Relaxed structures: amorphous La50Hf38Pb12 oxide

A learned potential made each cell by melting and quenching, and DFT then relaxed it at 0 K.

A cell of the glass, with its volume free (Hf14La18O60Pb5), relaxed in r2SCAN+rVV10:
97
Lattice="11.4202 0 0 0 11.4202 0 0 0 11.4202" pbc="T T T"
O 4.572 1.124 0.018
O 4.053 6.414 0.215
La 6.684 11.063 0.184
Hf 11.167 6.005 0.378
O 8.628 1.274 0.459
O 3.196 9.465 0.774
Hf 8.115 5.031 0.945
O 1.186 7.53 0.854
O 1.519 0.828 1.031
Pb 8.849 8.413 1.018
O 6.04 8.851 1.089
O 7.079 3.276 1.417
O 0.795 4.828 1.601
O 4.372 3.464 1.7
La 2.992 5.449 1.903
O 9.652 6.446 1.883
O 6.24 0.92 2.146
La 3.701 1.16 2.182
Hf 1.8 8.915 2.25
O 0.143 10.079 2.201
Hf 8.497 1.871 2.349
O 6.974 5.869 2.46
O 8.994 4.074 2.797
O 10.473 1.648 2.93
O 3.394 7.694 3.031
Hf 0.696 0.411 3.054
La 5.747 7.782 3.173
O 2.511 10.717 3.244
O 8.401 11.418 3.271
O 1.82 2.14 3.553
La 6.015 3.753 3.587
La 11.25 3.901 3.646
Hf 8.63 6.032 3.843
O 1.099 7.972 4.009
Hf 6.509 0.344 4.081
O 8.105 7.939 4.134
O 7.587 2.176 4.319
O 4.436 5.682 4.259
O 5.889 9.846 4.337
O 4.696 1.277 4.372
O 1.728 5.365 4.481
Hf 2.783 7.035 4.895
O 0.344 11.184 5.034
O 7.185 5.28 5.08
O 10.046 5.501 5.11
La 9.549 0.714 5.418
La 2.784 3.477 5.36
La 3.217 11.146 5.509
O 10.831 2.747 5.722
Hf 7.406 9.128 5.697
La 0.134 8.938 5.81
O 5.876 7.654 5.871
O 7.38 11.221 5.891
O 4.952 3.623 6.002
O 2.693 8.841 6.037
Hf 5.469 5.627 6.219
O 9.363 9.424 6.331
O 2.463 1.549 6.594
Pb 8.967 3.977 6.592
O 3.601 6.377 6.769
O 4.608 11.278 7.573
Pb 0.35 5.545 7.694
O 6.998 9.173 7.674
O 9.138 1.311 7.763
O 2.128 4.01 7.762
La 4.61 8.784 7.78
La 0.481 2.017 7.873
O 5.703 5.069 8.133
La 7.114 0.052 8.23
La 4.241 2.288 8.175
O 0.088 8.238 8.18
O 8.391 6.401 8.282
O 10.507 3.9 8.392
La 9.161 8.535 8.732
La 3.407 5.671 9.24
O 2.367 1.591 9.359
Hf 6.931 6.002 9.483
O 5.421 7.32 9.513
O 2.932 8.25 9.597
O 6.51 1.775 9.809
La 8.982 2.674 9.906
O 0.96 5.997 10.019
Hf 0.937 8.197 10.009
O 8.338 10.35 9.997
O 4.238 3.726 10.147
O 5.121 9.981 10.085
O 0.811 10.162 10.128
O 11.072 1.678 10.187
La 2.951 11.04 10.367
O 7.088 4.321 10.607
O 10.413 7.799 10.805
Pb 1.389 2.703 11.158
O 7.767 6.771 11.222
Hf 4.602 8.319 11.206
Hf 5.563 2.922 11.353
O 9.824 4.529 11.353
Pb 10.613 11.176 11.419

A cell of the glass, with its volume free (Hf14La18O60Pb5), relaxed in r2SCAN+rVV10:
97
Lattice="11.3682 0 0 0 11.3682 0 0 0 11.3682" pbc="T T T"
Pb 10.847 0.351 0.069
O 8.903 10.527 0.31
O 7.592 5.441 0.45
O 10.669 4.179 0.518
O 4.73 5.74 0.655
La 2.611 7.68 1.049
O 4.804 8.602 1.076
O 0.501 9.78 1.119
La 9.702 8.57 1.151
Hf 6.169 7.053 1.371
La 6.062 3.563 1.531
La 1.387 3.285 1.559
O 2.786 0.774 1.919
O 8.449 2.918 1.868
Pb 7.066 10.694 1.882
O 5.453 1.206 1.955
O 11.365 1.103 2.094
O 3.652 3.371 2.098
Pb 9.145 4.965 2.178
O 7.675 8.141 2.213
Hf 1.447 10.862 2.515
O 2.054 6.217 2.756
O 6.666 5.575 2.867
O 2.628 9.24 2.946
O 5.107 7.486 3.26
Hf 4.057 1.633 3.359
O 10.15 8.126 3.4
O 8.891 10.712 3.399
O 0.16 3.986 3.579
La 4.198 5.328 3.663
La 9.67 1.863 3.846
O 5.294 3.121 4.045
La 0.172 6.404 4.048
Hf 4.327 9.15 4.131
O 2.234 2.136 4.275
La 7.615 7.324 4.328
O 0.593 10.856 4.33
O 3.823 11.233 4.487
O 6.265 9.626 4.621
Hf 10.277 9.749 4.624
O 7.306 1.358 4.7
O 8.526 3.914 4.759
Hf 1.191 3.577 5.312
Hf 6.776 3.188 5.486
O 2.874 4.89 5.477
Hf 7.608 10.916 5.473
O 9.623 0.111 5.687
O 3.949 8.11 5.724
O 11.359 8.393 5.799
O 8.677 9.088 5.754
O 11.039 2.428 5.929
La 1.927 0.431 6.016
O 5.693 5.073 5.993
O 0.396 5.328 6.058
O 9.052 6.531 6.081
O 5.231 2.598 6.803
O 2.347 2.766 6.912
La 9.635 4.456 6.897
La 1.984 7.346 6.941
Hf 3.958 4.122 7.029
O 7.937 2.808 7.212
Hf 9.857 8.079 7.302
La 5.841 7.038 7.38
O 2.344 9.671 7.43
Pb 4.511 10.64 7.399
O 7.163 11.192 7.383
La 10.007 1.033 7.758
O 3.722 6.024 7.915
O 9.966 9.906 8.239
O 0.954 0.651 8.269
O 0.014 7.175 8.279
O 8.119 7.703 8.41
O 5.483 9.02 8.524
La 6.304 1.789 8.691
O 0.122 3.329 8.845
O 3.719 1.015 8.861
Hf 1.935 2.339 8.963
O 3.56 3.772 9.081
O 8.985 4.879 9.249
O 6.007 5.836 9.335
Pb 1.267 9.952 9.326
La 7.89 10.004 9.457
O 8.597 1.123 9.565
La 0.008 5.462 10.012
Hf 7.921 6.419 10.048
Hf 3.97 5.588 10.075
O 3.578 7.566 10.125
Hf 4.871 9.132 10.498
O 5.892 10.928 10.467
O 6.394 2.763 10.77
La 8.79 3.071 10.796
O 9.739 7.07 10.838
O 3.175 10.177 10.795
O 1.901 2.067 10.929
O 6.84 8.052 10.926
O 2.115 5.501 11.004
La 4.055 0.958 11.275

A cell of the glass, with its volume free (Hf15La20O64Pb4), relaxed in r2SCAN+rVV10:
103
Lattice="11.6863 0 0 0 11.6863 0 0 0 11.6863" pbc="T T T"
La 9.489 6.572 0.061
O 1.271 9.144 0.294
La 5.636 6.613 0.355
Hf 3.419 9.57 0.482
O 5.341 9.114 0.824
O 8.497 2.288 0.993
O 10.624 4.596 1.084
O 6.401 4.457 1.263
O 3.653 5.769 1.376
O 7.632 7.709 1.412
O 3.554 11.367 1.359
O 11.132 10.197 1.868
O 2.776 2.092 2.006
O 1.297 6.566 2.235
O 10.617 7.243 2.152
Hf 0.614 8.587 2.242
O 7.792 10.295 2.241
La 9.479 0.233 2.341
O 2.743 8.754 2.326
Hf 6.263 8.994 2.621
La 4.442 3.764 2.67
O 5.613 1.742 2.751
La 7.969 3.648 2.918
Hf 11.4 5.229 2.856
O 5.214 7.304 3.044
Hf 3.214 6.889 3.089
Hf 4.111 0.522 3.187
O 11.247 1.556 3.185
O 1.254 4.055 3.328
O 5.201 10.506 3.42
Hf 1.462 1.987 3.601
La 9.297 8.428 3.878
O 2.217 0.116 3.97
O 8.261 1.632 4.096
O 9.977 4.22 4.054
O 3.915 5.358 4.247
O 0.161 8.776 4.203
O 3.377 2.474 4.495
O 9.444 10.679 4.487
O 6.359 4.127 4.557
O 8.326 6.257 4.604
O 7.015 8.788 4.614
La 7.127 11.283 4.737
O 11.553 5.996 4.793
O 2.409 7.255 4.965
La 6.056 6.369 5.127
Pb 0.114 10.82 5.327
O 4.65 0.487 5.376
La 10.217 2.015 5.396
La 2.129 4.68 5.559
O 1.086 2.272 5.656
Hf 9.76 5.611 5.8
Pb 3.618 10.17 5.777
Hf 0.66 7.586 5.885
La 6.094 2.52 6.177
O 10.217 7.55 6.323
Hf 3.016 1.615 6.461
O 3.878 3.687 6.75
O 10.31 3.867 6.812
O 8.3 2.016 6.975
O 0.611 9.2 7.02
O 7.158 11.228 7.048
O 2.18 11.537 6.97
O 10.363 0.221 7.173
O 1.073 6.125 7.323
O 6.007 6.832 7.524
O 8.667 5.584 7.641
O 4.653 1.43 7.844
O 4.591 10.217 7.903
La 6.682 9.099 8.03
O 6.766 3.797 8.147
Hf 8.854 3.525 8.231
Hf 8.587 0.301 8.251
O 2.106 2.25 8.322
La 0.477 0.656 8.551
La 10.599 8.514 8.681
Pb 0.278 4.786 8.924
Hf 6.998 5.783 8.882
Pb 2.696 9.243 8.924
O 8.779 10.043 8.88
La 3.959 3.629 9.013
O 9.817 1.943 9.214
Hf 5.168 0.131 9.314
O 7.093 0.947 9.573
O 0.266 10.2 9.554
O 6.142 10.146 9.961
O 7.579 7.312 10.072
O 8.59 4.311 10.175
O 2.162 4.594 10.199
O 5.626 5.068 10.214
O 11.404 6.615 10.166
O 3.396 10.893 10.403
O 4.674 1.81 10.56
O 3.545 7.874 10.924
O 0.414 0.775 11.147
O 10.049 8.844 11.132
La 6.773 2.932 11.151
La 10.33 2.487 11.435
La 7.863 9.806 11.413
La 1.863 6.422 11.489
Hf 11.298 10.444 11.472
La 2.668 1.23 11.608
O 9.589 11.542 11.639

A cell of the glass, with its volume free (Hf14La18O60Pb5), relaxed in r2SCAN+rVV10:
97
Lattice="11.5915 0 0 0 11.5915 0 0 0 11.5915" pbc="T T T"
O 6.981 6.059 0.061
O 4.836 9.651 0.097
La 6.232 1.516 0.347
O 8.267 2.618 0.287
O 5.301 3.855 0.412
O 0.863 8.193 0.581
O 8.361 8.557 0.552
Hf 10.543 8.68 0.658
Hf 8.769 6.318 0.983
O 7.761 11.127 1.035
Hf 2.522 7.063 1.075
O 0.88 2.353 1.191
O 4.562 6.819 1.227
La 3.103 3.227 1.416
O 10.163 1.232 1.638
O 9.902 4.703 1.642
O 1.703 5.36 1.562
La 3.492 10.741 1.622
Hf 5.836 5.275 1.728
Pb 6.681 8.908 2.021
O 10.686 10.141 1.986
Hf 8.911 2.91 2.16
O 10.119 7.383 2.27
O 7.243 3.978 2.539
O 2.682 8.544 2.481
O 4.264 1.292 2.648
O 7.521 6.768 2.601
Hf 9.13 11.298 2.637
O 1.585 0.004 2.69
Hf 0.173 1.54 2.997
O 4.543 4.466 3.025
O 7.979 1.388 3.281
Pb 11.504 4.976 3.466
O 8.286 9.629 3.542
O 10.39 2.981 3.709
La 0.776 9.59 3.669
O 1.794 2.382 3.91
O 10.576 0.159 4.097
La 5.761 2.787 4.114
Hf 9.125 7.76 4.07
O 4.034 10.388 4.086
Pb 3.985 7.98 4.227
Hf 2.951 0.794 4.341
O 10.034 6.033 4.743
Pb 6.064 11.015 4.94
O 10.633 8.73 5.097
O 2.067 8.256 5.27
O 1.723 11.183 5.402
O 4.454 1.272 5.524
O 7.841 7.347 5.533
O 7.296 3.272 5.649
La 8.999 1.599 5.75
La 8.459 5.154 6.276
O 11.128 1.532 6.542
La 0.302 7.088 6.492
O 5.697 9.609 6.527
La 11.184 10.864 6.656
O 8.777 10.973 6.717
La 3.276 9.986 6.941
La 7.883 8.831 7.323
O 10.543 5.268 7.4
O 9.048 2.852 7.899
O 2.312 4.056 7.879
La 0.11 3.122 7.997
O 2.017 7.144 8.023
O 1.212 10.051 7.97
Pb 6.593 0.654 8.239
O 10.557 7.965 8.234
O 8.043 6.308 8.325
O 4.18 0.279 8.401
Hf 9.963 6.223 9.139
O 3.833 9.196 9.134
O 1.451 1.456 9.224
La 3.418 2.43 9.181
Hf 2.544 5.575 9.187
O 4.609 5.656 9.185
O 6.657 2.499 9.643
O 0.388 5.595 9.582
O 7.295 9.021 9.554
La 6.668 4.783 9.746
La 1.235 8.656 9.713
O 8.77 0.458 9.831
Hf 8.914 2.472 9.864
O 10.87 2.516 10.245
O 9.127 4.604 10.209
Hf 4.106 10.903 10.169
O 6.217 11.363 10.273
La 5.191 7.747 10.413
O 2.432 4.052 10.705
O 2.817 7.076 10.706
O 10.317 10.016 10.75
Hf 8.182 10.34 10.758
La 0.324 0.579 11.053
O 2.22 10.634 11.055
O 10.131 6.888 11.152
O 3.953 1.125 11.308
La 0.079 4.4 11.499

A cell of the glass, with its volume free (Hf15La20O64Pb4), relaxed in r2SCAN+rVV10:
103
Lattice="11.6025 0 0 0 11.6025 0 0 0 11.6025" pbc="T T T"
O 9.432 9.528 0.022
O 10.071 1.069 0.266
Hf 3.109 2.064 0.315
O 3.887 7.865 0.457
O 4.443 3.475 0.711
La 7.763 1.689 0.839
La 2.568 9.692 0.845
Hf 8.937 4.986 0.967
O 1.07 6.068 1.024
O 7.824 6.705 1.011
Pb 10.829 7.961 0.972
Hf 5.865 7.361 1.078
O 1.179 1.296 1.234
La 3.302 5.393 1.242
O 10.687 3.765 1.287
Hf 7.864 9.896 1.332
O 6.002 11.219 1.544
O 0.648 9.397 2.133
La 10.851 11.277 2.081
O 3.639 1.423 2.238
O 7.745 3.902 2.211
O 10.044 6.013 2.428
O 8.496 11.534 2.438
O 5.007 6.314 2.61
O 6.672 8.688 2.627
O 9.396 9.038 2.572
O 2.092 4.04 2.743
Hf 0.296 5.035 2.667
O 3.717 9.932 2.859
Hf 4.714 0.016 3.075
La 1.766 1.984 3.739
La 8.405 7.208 3.711
Pb 9.528 2.557 3.827
O 11.363 0.838 3.942
La 6.118 4.025 3.903
O 6.156 1.216 4.048
O 0.827 6.294 4.127
O 11.35 3.779 4.279
La 5.098 8.113 4.383
La 0.501 8.554 4.417
La 7.953 10.969 4.721
O 3.492 0.719 4.761
O 6.521 6.077 4.892
O 2.843 8.532 5.093
O 5.23 10.471 5.135
O 10.174 10.009 5.206
O 1.282 10.742 5.193
O 7.962 3.426 5.391
O 9.838 6.851 5.403
O 9.431 1.046 5.748
O 7.542 8.864 5.698
Hf 3.122 10.457 5.84
Hf 5.19 1.265 5.878
O 5.016 3.22 5.877
Hf 11.231 11.597 5.992
La 11.28 5.297 6.11
Pb 2.738 6.808 6.623
O 6.933 0.742 6.803
O 0.707 1.556 6.808
O 0.481 7.72 6.801
O 4.779 7.751 6.85
Hf 8.312 2.272 7.024
La 9.63 8.502 7.041
O 4.101 0.193 7.226
La 6.514 5.832 7.203
O 9.924 3.726 7.466
O 2.477 9.749 7.625
La 6.187 9.779 7.607
Pb 3.156 3.508 7.832
O 11.249 10.438 7.75
O 0.916 4.298 8.168
Hf 11.421 2.49 8.336
O 8.681 6.112 8.316
O 7.346 3.6 8.359
O 9.588 1.451 8.481
O 4.553 5.169 8.554
Hf 0.883 8.821 8.627
O 8.328 9.773 8.598
O 6.505 7.649 8.784
O 2.04 7.156 9.131
La 2.719 0.033 9.162
Hf 9.019 4.406 9.299
O 10.74 8.109 9.329
O 4.849 10.129 9.548
La 4.388 7.525 9.658
O 0.559 1.325 9.839
O 3.552 2.316 9.826
La 9.873 11.117 9.822
O 10.77 3.58 10.045
La 8.366 7.777 10.158
La 5.623 3.733 10.258
La 0.551 5.598 10.281
O 1.414 9.898 10.276
O 9.734 5.79 10.799
O 5.987 1.491 10.914
O 8.027 3.797 11.047
Hf 5.685 11.134 11.098
O 5.462 5.98 11.225
O 7.736 11.279 11.228
O 3.612 0.053 11.447
O 1.711 3.586 11.428
Hf 11.587 2.401 11.59
O 6.486 8.997 11.555
